Relaxed structures from a DFT study of CH3C(CH2)CH3 adsorbed on Al-terminated γ-TiAl(110)

They can include metastable forms and reference structures, such as a clean host or a free molecule. Learned potentials proposed many of the starting structures, and made any amorphous part.

A slab (Al48C4H8Ti36), relaxed in rev-vdW-DF2 with the first 48 atoms held:
96
Lattice="12.1905 0 0 -4.0635 11.2331 0 0 0 25" pbc="T T F"
Al 0 1.404 6
Al 4.064 1.404 6
Al 8.127 1.404 6
Al 0 4.212 6
Al 4.064 4.212 6
Al 8.127 4.212 6
Al 0 7.021 6
Al 4.064 7.021 6
Al 8.127 7.021 6
Al 0 9.829 6
Al 4.064 9.829 6
Al 8.127 9.829 6
Ti 2.032 0 7.404
Ti 6.095 0 7.404
Ti 10.159 0 7.404
Ti 2.032 2.808 7.404
Ti 6.095 2.808 7.404
Ti 10.159 2.808 7.404
Ti -2.032 5.617 7.404
Ti 2.032 5.617 7.404
Ti 6.095 5.617 7.404
Ti -2.032 8.425 7.404
Ti 2.032 8.425 7.404
Ti 6.095 8.425 7.404
Al 0 1.404 8.808
Al 4.064 1.404 8.808
Al 8.127 1.404 8.808
Al 0 4.212 8.808
Al 4.064 4.212 8.808
Al 8.127 4.212 8.808
Al 0 7.021 8.808
Al 4.064 7.021 8.808
Al 8.127 7.021 8.808
Al 0 9.829 8.808
Al 4.064 9.829 8.808
Al 8.127 9.829 8.808
Ti 2.032 0 10.212
Ti 6.095 0 10.212
Ti 10.159 0 10.212
Ti 2.032 2.808 10.212
Ti 6.095 2.808 10.212
Ti 10.159 2.808 10.212
Ti -2.032 5.617 10.212
Ti 2.032 5.617 10.212
Ti 6.095 5.617 10.212
Ti -2.032 8.425 10.212
Ti 2.032 8.425 10.212
Ti 6.095 8.425 10.212
Al 0 1.404 11.635
Al 4.065 1.406 11.635
Al 8.127 1.403 11.634
Al 0 4.211 11.631
Al 4.062 4.217 11.638
Al 8.128 4.214 11.635
Al 0 7.021 11.639
Al 4.059 7.021 11.641
Al 8.131 7.021 11.636
Al 0.001 9.832 11.631
Al 4.062 9.824 11.638
Al 8.129 9.828 11.635
Ti 2.029 0.003 13.044
Ti 6.1 -0.001 13.045
Ti 2.036 2.81 13.045
Ti 6.099 2.811 13.047
Ti 10.153 2.806 13.044
Ti -2.021 5.619 13.048
Ti -2.021 8.424 13.047
Ti 6.095 11.23 13.047
Ti 2.01 5.624 13.068
Ti 6.1 5.621 13.051
Ti 2.01 8.418 13.068
Ti 6.101 8.421 13.051
Al -0.004 4.197 14.346
Al -0.002 9.845 14.345
Al -0.001 1.403 14.364
Al 4.066 1.408 14.364
Al 8.127 1.402 14.367
Al 4.066 4.216 14.364
Al 8.132 4.216 14.368
Al 4.063 7.021 14.368
Al 8.139 7.021 14.37
Al 4.065 9.825 14.364
Al 8.133 9.827 14.368
Al -0.017 7.021 14.474
H 2.293 5.707 16.917
H -1.186 6.098 16.948
H -1.189 7.956 16.946
H 2.286 8.362 16.913
C -0.619 7.028 17.029
C 0.68 7.031 17.417
H 0.824 4.869 17.489
H 0.814 9.194 17.486
C 1.447 5.764 17.627
C 1.441 8.302 17.624
H 1.88 5.741 18.64
H 1.875 8.328 18.637

A slab (Al48C4H8Ti36), relaxed in rev-vdW-DF2 with the first 48 atoms held:
96
Lattice="12.1905 0 0 -4.0635 11.2331 0 0 0 25" pbc="T T F"
Al 0 1.404 6
Al 4.064 1.404 6
Al 8.127 1.404 6
Al 0 4.212 6
Al 4.064 4.212 6
Al 8.127 4.212 6
Al 0 7.021 6
Al 4.064 7.021 6
Al 8.127 7.021 6
Al 0 9.829 6
Al 4.064 9.829 6
Al 8.127 9.829 6
Ti 2.032 0 7.404
Ti 6.095 0 7.404
Ti 10.159 0 7.404
Ti 2.032 2.808 7.404
Ti 6.095 2.808 7.404
Ti 10.159 2.808 7.404
Ti -2.032 5.617 7.404
Ti 2.032 5.617 7.404
Ti 6.095 5.617 7.404
Ti -2.032 8.425 7.404
Ti 2.032 8.425 7.404
Ti 6.095 8.425 7.404
Al 0 1.404 8.808
Al 4.064 1.404 8.808
Al 8.127 1.404 8.808
Al 0 4.212 8.808
Al 4.064 4.212 8.808
Al 8.127 4.212 8.808
Al 0 7.021 8.808
Al 4.064 7.021 8.808
Al 8.127 7.021 8.808
Al 0 9.829 8.808
Al 4.064 9.829 8.808
Al 8.127 9.829 8.808
Ti 2.032 0 10.212
Ti 6.095 0 10.212
Ti 10.159 0 10.212
Ti 2.032 2.808 10.212
Ti 6.095 2.808 10.212
Ti 10.159 2.808 10.212
Ti -2.032 5.617 10.212
Ti 2.032 5.617 10.212
Ti 6.095 5.617 10.212
Ti -2.032 8.425 10.212
Ti 2.032 8.425 10.212
Ti 6.095 8.425 10.212
Al 0 1.406 11.631
Al 4.062 1.402 11.635
Al 8.128 1.399 11.638
Al 0 4.213 11.635
Al 4.064 4.214 11.634
Al 8.125 4.21 11.635
Al -0.002 7.022 11.635
Al 4.065 7.026 11.638
Al 8.126 7.018 11.631
Al -0.004 9.829 11.636
Al 4.068 9.829 11.641
Al 8.127 9.829 11.639
Ti 2.038 2.81 13.044
Ti 6.092 2.805 13.047
Ti 10.154 2.806 13.045
Ti -2.029 5.613 13.044
Ti 2.032 5.62 13.047
Ti 6.09 5.618 13.045
Ti -2.043 8.426 13.047
Ti -2.043 11.231 13.048
Ti 2.026 8.428 13.051
Ti 6.117 8.432 13.067
Ti 2.027 11.229 13.051
Ti 6.116 11.226 13.067
Al 0.004 1.419 14.345
Al 8.129 7.005 14.345
Al 4.058 1.4 14.368
Al 8.125 1.401 14.364
Al 0.001 4.213 14.364
Al 4.063 4.215 14.367
Al 8.124 4.209 14.364
Al -0.006 7.022 14.368
Al 4.062 7.025 14.364
Al -0.012 9.829 14.37
Al 4.063 9.829 14.367
Al 8.143 9.829 14.473
H 5.823 8.507 16.907
H -2.89 8.892 16.947
H -2.884 10.751 16.948
H 5.83 11.16 16.91
C -3.456 9.823 17.028
C 7.435 9.828 17.414
H 11.366 0.757 17.483
H 7.287 7.667 17.484
C 6.666 8.562 17.62
C 6.675 11.1 17.621
H 6.228 8.539 18.632
H 6.24 11.126 18.634

A slab (Al48C4H8Ti36), relaxed in rev-vdW-DF2 with the first 48 atoms held:
96
Lattice="12.1905 0 0 -4.0635 11.2331 0 0 0 25" pbc="T T F"
Al 0 1.404 6
Al 4.064 1.404 6
Al 8.127 1.404 6
Al 0 4.212 6
Al 4.064 4.212 6
Al 8.127 4.212 6
Al 0 7.021 6
Al 4.064 7.021 6
Al 8.127 7.021 6
Al 0 9.829 6
Al 4.064 9.829 6
Al 8.127 9.829 6
Ti 2.032 0 7.404
Ti 6.095 0 7.404
Ti 10.159 0 7.404
Ti 2.032 2.808 7.404
Ti 6.095 2.808 7.404
Ti 10.159 2.808 7.404
Ti -2.032 5.617 7.404
Ti 2.032 5.617 7.404
Ti 6.095 5.617 7.404
Ti -2.032 8.425 7.404
Ti 2.032 8.425 7.404
Ti 6.095 8.425 7.404
Al 0 1.404 8.808
Al 4.064 1.404 8.808
Al 8.127 1.404 8.808
Al 0 4.212 8.808
Al 4.064 4.212 8.808
Al 8.127 4.212 8.808
Al 0 7.021 8.808
Al 4.064 7.021 8.808
Al 8.127 7.021 8.808
Al 0 9.829 8.808
Al 4.064 9.829 8.808
Al 8.127 9.829 8.808
Ti 2.032 0 10.212
Ti 6.095 0 10.212
Ti 10.159 0 10.212
Ti 2.032 2.808 10.212
Ti 6.095 2.808 10.212
Ti 10.159 2.808 10.212
Ti -2.032 5.617 10.212
Ti 2.032 5.617 10.212
Ti 6.095 5.617 10.212
Ti -2.032 8.425 10.212
Ti 2.032 8.425 10.212
Ti 6.095 8.425 10.212
Al 0.001 1.406 11.635
Al 4.064 1.402 11.631
Al 8.126 1.409 11.638
Al 0.004 4.213 11.636
Al 4.063 4.212 11.639
Al 8.122 4.212 11.642
Al 0.002 7.019 11.635
Al 4.064 7.023 11.631
Al 8.125 7.015 11.638
Al 0 9.828 11.635
Al 4.065 9.831 11.635
Al 8.127 9.827 11.634
Ti 6.1 0.002 13.045
Ti 10.162 0.003 13.047
Ti 2.043 2.81 13.048
Ti 2.043 5.615 13.047
Ti -2.032 8.421 13.047
Ti 2.029 8.428 13.044
Ti 6.1 8.423 13.045
Ti -2.038 11.231 13.044
Ti 6.074 2.815 13.068
Ti 10.164 2.812 13.051
Ti -2.026 5.613 13.051
Ti 6.073 5.609 13.068
Al 4.059 1.388 14.345
Al 4.061 7.036 14.346
Al 0.005 1.408 14.368
Al 8.129 1.407 14.364
Al 0.012 4.213 14.37
Al 8.127 4.212 14.368
Al 0.006 7.019 14.368
Al 8.128 7.016 14.364
Al -0.001 9.828 14.364
Al 4.066 9.832 14.364
Al 8.127 9.827 14.367
Al 4.046 4.212 14.474
H 6.34 2.872 16.917
H 2.866 3.288 16.945
H 2.875 5.146 16.947
H 6.354 5.528 16.921
C 3.439 4.214 17.029
C 4.737 4.208 17.419
H 4.866 2.045 17.488
H 4.887 6.369 17.491
C 5.495 2.934 17.627
C 5.507 5.473 17.629
H 5.928 2.907 18.64
H 5.939 5.495 18.644

A slab (Al48C4H8Ti36), relaxed in rev-vdW-DF2 with the first 48 atoms held:
96
Lattice="12.1905 0 0 -4.0635 11.2331 0 0 0 25" pbc="T T F"
Al 0 1.404 6
Al 4.064 1.404 6
Al 8.127 1.404 6
Al 0 4.212 6
Al 4.064 4.212 6
Al 8.127 4.212 6
Al 0 7.021 6
Al 4.064 7.021 6
Al 8.127 7.021 6
Al 0 9.829 6
Al 4.064 9.829 6
Al 8.127 9.829 6
Ti 2.032 0 7.404
Ti 6.095 0 7.404
Ti 10.159 0 7.404
Ti 2.032 2.808 7.404
Ti 6.095 2.808 7.404
Ti 10.159 2.808 7.404
Ti -2.032 5.617 7.404
Ti 2.032 5.617 7.404
Ti 6.095 5.617 7.404
Ti -2.032 8.425 7.404
Ti 2.032 8.425 7.404
Ti 6.095 8.425 7.404
Al 0 1.404 8.808
Al 4.064 1.404 8.808
Al 8.127 1.404 8.808
Al 0 4.212 8.808
Al 4.064 4.212 8.808
Al 8.127 4.212 8.808
Al 0 7.021 8.808
Al 4.064 7.021 8.808
Al 8.127 7.021 8.808
Al 0 9.829 8.808
Al 4.064 9.829 8.808
Al 8.127 9.829 8.808
Ti 2.032 0 10.212
Ti 6.095 0 10.212
Ti 10.159 0 10.212
Ti 2.032 2.808 10.212
Ti 6.095 2.808 10.212
Ti 10.159 2.808 10.212
Ti -2.032 5.617 10.212
Ti 2.032 5.617 10.212
Ti 6.095 5.617 10.212
Ti -2.032 8.425 10.212
Ti 2.032 8.425 10.212
Ti 6.095 8.425 10.212
Al 0 1.408 11.637
Al 4.065 1.408 11.637
Al 8.126 1.402 11.628
Al -0.004 4.212 11.641
Al 4.068 4.213 11.641
Al 8.127 4.212 11.638
Al -0.002 7.016 11.638
Al 4.065 7.017 11.638
Al 8.128 7.024 11.628
Al 0 9.828 11.634
Al 4.062 9.827 11.636
Al 8.129 9.831 11.635
Ti 2.036 0.005 13.046
Ti 10.164 -0.001 13.043
Ti -2.026 8.426 13.044
Ti 2.029 8.419 13.049
Ti 6.093 8.427 13.044
Ti 2.023 11.23 13.041
Ti 2.033 2.814 13.056
Ti 6.113 2.812 13.053
Ti 10.14 2.811 13.056
Ti 2.033 5.612 13.057
Ti 6.116 5.614 13.054
Ti 10.138 5.613 13.054
Al 8.124 1.387 14.338
Al 8.128 7.042 14.343
Al -0.001 1.408 14.364
Al 4.069 1.409 14.367
Al -0.014 4.212 14.373
Al 4.079 4.213 14.374
Al -0.006 7.015 14.37
Al 4.07 7.017 14.369
Al 0 9.829 14.367
Al 4.061 9.827 14.363
Al 8.13 9.835 14.363
Al 8.127 4.209 14.471
H 9.724 1.942 17.007
H 7.103 5.167 17.049
H 8.958 5.369 17.041
H 7.114 1.622 17.088
C 8.092 4.709 17.124
H 6.107 3.029 17.514
C 8.238 3.416 17.498
H 10.401 3.513 17.514
C 7.058 2.524 17.725
C 9.587 2.797 17.693
H 9.681 2.397 18.716
H 7.05 2.165 18.768

A slab (Al48C4H8Ti36), relaxed in rev-vdW-DF2 with the first 48 atoms held:
96
Lattice="12.1905 0 0 -4.0635 11.2331 0 0 0 25" pbc="T T F"
Al 0 1.404 6
Al 4.064 1.404 6
Al 8.127 1.404 6
Al 0 4.212 6
Al 4.064 4.212 6
Al 8.127 4.212 6
Al 0 7.021 6
Al 4.064 7.021 6
Al 8.127 7.021 6
Al 0 9.829 6
Al 4.064 9.829 6
Al 8.127 9.829 6
Ti 2.032 0 7.404
Ti 6.095 0 7.404
Ti 10.159 0 7.404
Ti 2.032 2.808 7.404
Ti 6.095 2.808 7.404
Ti 10.159 2.808 7.404
Ti -2.032 5.617 7.404
Ti 2.032 5.617 7.404
Ti 6.095 5.617 7.404
Ti -2.032 8.425 7.404
Ti 2.032 8.425 7.404
Ti 6.095 8.425 7.404
Al 0 1.404 8.808
Al 4.064 1.404 8.808
Al 8.127 1.404 8.808
Al 0 4.212 8.808
Al 4.064 4.212 8.808
Al 8.127 4.212 8.808
Al 0 7.021 8.808
Al 4.064 7.021 8.808
Al 8.127 7.021 8.808
Al 0 9.829 8.808
Al 4.064 9.829 8.808
Al 8.127 9.829 8.808
Ti 2.032 0 10.212
Ti 6.095 0 10.212
Ti 10.159 0 10.212
Ti 2.032 2.808 10.212
Ti 6.095 2.808 10.212
Ti 10.159 2.808 10.212
Ti -2.032 5.617 10.212
Ti 2.032 5.617 10.212
Ti 6.095 5.617 10.212
Ti -2.032 8.425 10.212
Ti 2.032 8.425 10.212
Ti 6.095 8.425 10.212
Al 0 1.402 11.63
Al 4.062 1.409 11.638
Al 8.129 1.405 11.635
Al 0 4.212 11.639
Al 4.059 4.212 11.641
Al 8.131 4.213 11.636
Al 0.001 7.023 11.631
Al 4.061 7.015 11.638
Al 8.129 7.019 11.635
Al 0.002 9.831 11.635
Al 4.063 9.827 11.634
Al 8.127 9.828 11.635
Ti 2.036 0.001 13.044
Ti 6.099 0.002 13.047
Ti 10.17 2.81 13.048
Ti -2.02 5.615 13.048
Ti -2.034 8.427 13.045
Ti 2.037 8.423 13.045
Ti 6.095 8.421 13.047
Ti 6.089 11.23 13.044
Ti 2.01 2.814 13.067
Ti 6.101 2.812 13.05
Ti 2.01 5.608 13.067
Ti 6.101 5.612 13.051
Al -0.005 1.388 14.344
Al -0.001 7.035 14.347
Al 4.066 1.407 14.364
Al 8.132 1.407 14.368
Al 4.064 4.211 14.367
Al 8.139 4.213 14.37
Al 4.064 7.015 14.364
Al 8.133 7.018 14.368
Al 0.003 9.832 14.364
Al 4.064 9.826 14.367
Al 8.126 9.828 14.364
Al -0.016 4.211 14.474
H 2.218 2.739 16.904
H 10.962 3.326 16.942
H 2.367 5.39 16.926
C -0.612 4.223 17.031
H -1.13 5.181 16.956
C 0.686 4.151 17.418
H 0.706 1.984 17.479
H 0.944 6.302 17.496
C 1.38 2.841 17.618
C 1.518 5.375 17.634
H 1.815 2.788 18.63
H 1.948 5.372 18.648
